Relaxed structures from a DFT study of the reaction O-H* + O-SiH(NMe2)2* → (O)2SiH(NMe2)* + HNMe2 (later ligand exchange; following O-H* + SiH(NMe2)3 → O-SiH(NMe2)2* + HNMe2; the grafted Si is bonded to one O of the surface) on amorphous SiO2 with 4.1 OH per nm²

They can include metastable forms and reference structures, such as a clean host or a free molecule. Learned potentials proposed many of the starting structures, and made any amorphous part.

A slab (C2H17NO60Si30), relaxed in r2SCAN+rVV10 with the first 34 atoms held:
110
Lattice="12.0481 0 0 -0.1842 12.0409 0 0 0 27.5" pbc="T T F"
H 6.495 8.504 6
H 1.397 2.37 6.221
H 5.891 4.253 6.189
H 11.44 11.547 6.236
O 0.269 11.59 6.618
O 0.771 2.226 6.933
O 8.161 3.645 7.092
H 10.634 4.226 7.212
Si 6.606 3.958 7.436
Si 6.571 8.685 7.449
Si 0.771 0.764 7.654
O 7.192 10.182 7.744
H 2.94 4.14 7.884
Si 9.444 3.98 8.027
O 5.941 2.668 8.148
O 7.549 7.546 8.092
O 5.076 8.57 8.086
O 2.237 0.405 8.21
O 6.488 5.182 8.481
O 9.145 0.083 8.704
O 11.695 0.874 8.784
O 9.067 5.368 8.81
O 3.884 10.753 8.875
O 9.703 2.679 8.951
Si 7.654 6.183 8.968
Si 7.948 10.878 9
Si 3.326 0.06 9.346
Si 10.2 1.178 9.301
Si 4.285 9.267 9.312
O 8.806 9.659 9.647
O 2.968 8.441 9.835
O 6.863 11.426 10.101
O 5.329 9.28 10.562
O 2.308 11.819 10.685
Si 3.014 4.298 9.332
O 3.014 5.894 9.461
O 4.471 1.164 9.659
Si 5.364 2.514 9.668
O 4.383 3.746 9.988
O 1.805 3.603 10.162
O 7.314 6.418 10.534
Si 2.852 7.021 10.576
O 6.53 2.617 10.807
O 10.346 1.091 10.902
Si 9.203 9.469 11.211
O 1.413 6.789 11.288
O 10.69 9.991 11.488
O 11.729 3.271 11.556
O 4.138 7.03 11.578
Si 1.297 3.317 11.677
O 9 7.955 11.705
Si 7.111 11.484 11.704
O 9.042 3.176 11.771
Si 10.452 2.357 11.918
Si 4.962 8.403 11.913
Si 7.61 2.432 12.005
Si 7.654 7.082 11.96
Si 2.012 0.288 12.141
O 7.959 0.857 12.053
O 8.186 10.357 12.101
O 1.956 1.922 12.217
O 0.331 11.799 12.367
O 6.409 7.995 12.496
O 1.679 4.578 12.656
O 5.87 11.302 12.725
Si 1.177 6.131 12.758
O 3.968 9.26 12.849
Si 11.43 10.58 12.798
O 7.941 6.038 13.157
O 11.708 6.172 13.349
O 0.254 9.332 13.339
O 2.77 11.629 13.265
O 10.711 1.823 13.411
O 7.133 2.766 13.517
O 1.963 7.183 13.728
O 10.35 11.216 13.852
Si 3.375 10.285 13.955
Si 1.18 8.477 14.364
Si 5.967 11.255 14.375
Si 10.31 0.676 14.478
H 8.019 10.35 14.48
Si 8.287 6.449 14.701
O 9.693 7.283 14.675
Si 11.181 6.675 14.821
O 6.251 0.71 14.939
O 8.77 0.989 14.862
Si 7.381 1.854 14.863
O 2.291 9.514 14.887
O 7.14 10.235 14.861
O 4.581 10.675 14.938
H 7.014 8.239 15.213
O 7.134 7.3 15.421
O 0.137 7.813 15.418
O 8.552 5.093 15.561
O 11.283 0.706 15.768
O 11.134 5.427 15.847
H 7.359 3.737 15.991
O 7.23 2.792 16.159
H 10.02 3.146 16.155
H 11.279 1.493 16.316
Si 9.87 4.579 16.439
N 9.762 4.8 18.103
H 10.62 6.718 18.087
H 8.846 2.933 18.41
C 10.023 6.08 18.74
C 9.032 3.865 18.944
H 9.095 6.608 18.99
H 8.061 4.272 19.25
H 10.589 5.93 19.665
H 9.607 3.64 19.848

A slab (C2H17NO60Si30), relaxed in r2SCAN+rVV10 with the first 34 atoms held:
110
Lattice="12.0481 0 0 -0.1842 12.0409 0 0 0 27.5" pbc="T T F"
H 6.495 8.504 6
H 1.397 2.37 6.221
H 5.891 4.253 6.189
H 11.44 11.547 6.236
O 0.269 11.59 6.618
O 0.771 2.226 6.933
O 8.161 3.645 7.092
H 10.634 4.226 7.212
Si 6.606 3.958 7.436
Si 6.571 8.685 7.449
Si 0.771 0.764 7.654
O 7.192 10.182 7.744
H 2.94 4.14 7.884
Si 9.444 3.98 8.027
O 5.941 2.668 8.148
O 7.549 7.546 8.092
O 5.076 8.57 8.086
O 2.237 0.405 8.21
O 6.488 5.182 8.481
O 9.145 0.083 8.704
O 11.695 0.874 8.784
O 9.067 5.368 8.81
O 3.884 10.753 8.875
O 9.703 2.679 8.951
Si 7.654 6.183 8.968
Si 7.948 10.878 9
Si 3.326 0.06 9.346
Si 10.2 1.178 9.301
Si 4.285 9.267 9.312
O 8.806 9.659 9.647
O 2.968 8.441 9.835
O 6.863 11.426 10.101
O 5.329 9.28 10.562
O 2.308 11.819 10.685
Si 3.012 4.297 9.333
O 3.006 5.893 9.467
O 4.471 1.164 9.66
Si 5.365 2.515 9.669
O 4.384 3.748 9.987
O 1.806 3.599 10.164
O 7.314 6.418 10.534
Si 2.85 7.023 10.58
O 6.528 2.619 10.812
O 10.348 1.09 10.901
Si 9.206 9.468 11.21
O 1.413 6.794 11.299
O 10.695 9.985 11.481
O 11.728 3.272 11.558
O 4.138 7.031 11.58
Si 1.297 3.317 11.679
O 9.002 7.954 11.703
Si 7.114 11.483 11.704
O 9.045 3.176 11.774
Si 10.453 2.355 11.917
Si 4.963 8.404 11.913
O 7.962 0.857 12.049
Si 7.612 2.431 12.007
Si 7.655 7.083 11.959
Si 2.014 0.288 12.141
O 8.191 10.359 12.1
O 1.953 1.921 12.222
O 0.334 11.794 12.367
O 6.41 7.996 12.495
O 1.679 4.578 12.659
O 5.876 11.301 12.727
Si 1.177 6.13 12.768
Si 11.438 10.571 12.792
O 3.97 9.261 12.85
O 7.944 6.04 13.156
O 0.266 9.323 13.326
O 2.775 11.632 13.264
O 10.715 1.812 13.406
O 11.711 6.17 13.367
O 7.144 2.76 13.524
O 1.968 7.179 13.74
O 10.355 11.199 13.849
Si 3.379 10.288 13.956
Si 1.186 8.478 14.366
Si 5.973 11.254 14.378
Si 10.322 0.661 14.472
H 8.02 10.341 14.475
Si 8.29 6.455 14.699
O 9.693 7.296 14.669
Si 11.18 6.688 14.834
O 6.261 0.707 14.944
O 8.781 0.964 14.858
Si 7.4 1.842 14.866
O 2.294 9.518 14.888
O 7.143 10.23 14.862
O 4.585 10.676 14.939
H 7.016 8.239 15.219
O 7.133 7.299 15.421
O 0.138 7.829 15.422
O 8.558 5.098 15.555
O 11.306 0.692 15.753
H 10.094 3.127 15.926
O 11.124 5.455 15.875
H 7.358 3.728 16.001
H 11.39 1.518 16.234
O 7.277 2.778 16.167
Si 9.884 4.51 16.367
N 9.756 4.525 18.042
H 9.251 2.491 18.179
H 10.204 6.573 18.191
C 9.266 3.387 18.801
C 9.794 5.765 18.799
H 8.795 6.062 19.139
H 8.245 3.553 19.163
H 9.912 3.201 19.665
H 10.437 5.654 19.678
